Computed properties of Li5HCl4 (I4/mmm)

This crystal was modelled from Na5HCl4 (I4/mmm; itself a constructed crystal) by replacing Na by Li.

We optimised the atoms and lattice with plane-wave PBEsol in VASP, keeping the symmetry. We then ran G0W0@r2SCAN (VASP) on the result. For comparison we relaxed it with the machine-learned potential PET-MAD-S 1.6.

Computing times, on virtual CPUs of a shared Intel Xeon server
Method | k-points | One run
PBEsol (VASP) | 6×6×6 | not given
r2SCAN (VASP) | 6×6×6 | not given
HSE06 (Quantum ESPRESSO) | 4×4×4 | 19 min on 16 CPUs
PBE0 (Quantum ESPRESSO) | 4×4×4 | 10 min on 16 CPUs
G0W0@r2SCAN (VASP) | 4×4×4 | not given
G0W0+BSE (VASP) | 5×5×5 | not given
PET-MAD-S 1.6 | n/a | under 1 s on 1 CPU
One run is the wall time to compute the 10-atom cell from scratch, at fixed geometry with those k-points, plus any analysis of its bands, orbitals and charges, which differs between methods. The time of a method with +BSE in its name includes its semilocal bands and screening, but not the run whose gap it borrows.

A machine-learned potential finds that this structure, once disturbed, distorts and gains at least 17 meV per atom. The G0W0@r2SCAN gap is rough, as its basis and k-mesh aren't fully converged.

The crystal is tetragonal (I4/mmm). Its primitive cell in POSCAR format:
Li5HCl4
1.0
0 -3.5065 0
-3.5065 0 0
1.7532 -1.7532 -12.2791
H Li Cl
1 5 4
Direct
0.5 0.5 0
0 0 0
0.2003 0.7997 0.5993
0.7997 0.2003 0.4007
0.4157 0.5843 0.1687
0.5843 0.4157 0.8313
0.0938 0.9062 0.8124
0.9062 0.0938 0.1876
0.3029 0.6971 0.3942
0.6971 0.3029 0.6058

Property | Method and value
Band gap (eV) | PBEsol gives 4.57, G0W0@r2SCAN gives 7.38
Formation energy (eV/atom) | PBEsol gives −1.545, PET-MAD-S 1.6 gives −1.714
Volume per atom (Å³) | PBEsol gives 15.10, PET-MAD-S 1.6 gives 15.69
Bulk modulus (GPa) | PBEsol gives 34, PET-MAD-S 1.6 gives 32
Harmonic-mean electron mass (m_e) | PBEsol gives 0.941
Harmonic-mean hole mass (m_e) | PBEsol gives 1.64

In PBEsol the gap is direct; the valence edge is mainly H s; the conduction edge is mainly Li p and Cl p. TM in the program VASP has no result, as its relaxation didn't settle in 14 steps. Excitons were added by the Bethe-Salpeter equation (G0W0+BSE, in VASP), on PBEsol bands moved rigidly to the gap of G0W0@r2SCAN. In tests, such excitons' binding energies lay up to 35% above those of published calculations. The ions are held still. In a polar crystal their screening weakens the real binding, at times severalfold if it is well under 1 eV. The equation's k-mesh and limited bands can put its refractive index 5% off, or 10% near the absorption edge. Too narrow a borrowed gap puts the excitons too low by as much, and an index too high. In G0W0+BSE, the lowest direct exciton's binding energy is 1.00 eV, the lowest bright exciton's energy is 6.37 eV and the mean refractive index at 589 nm is 1.82. The binding energy counts from the smallest direct gap, and that exciton is bright.

At 0 K, PBEsol finds it unstable, with imaginary vibration at the zone centre (down to 206i cm⁻¹).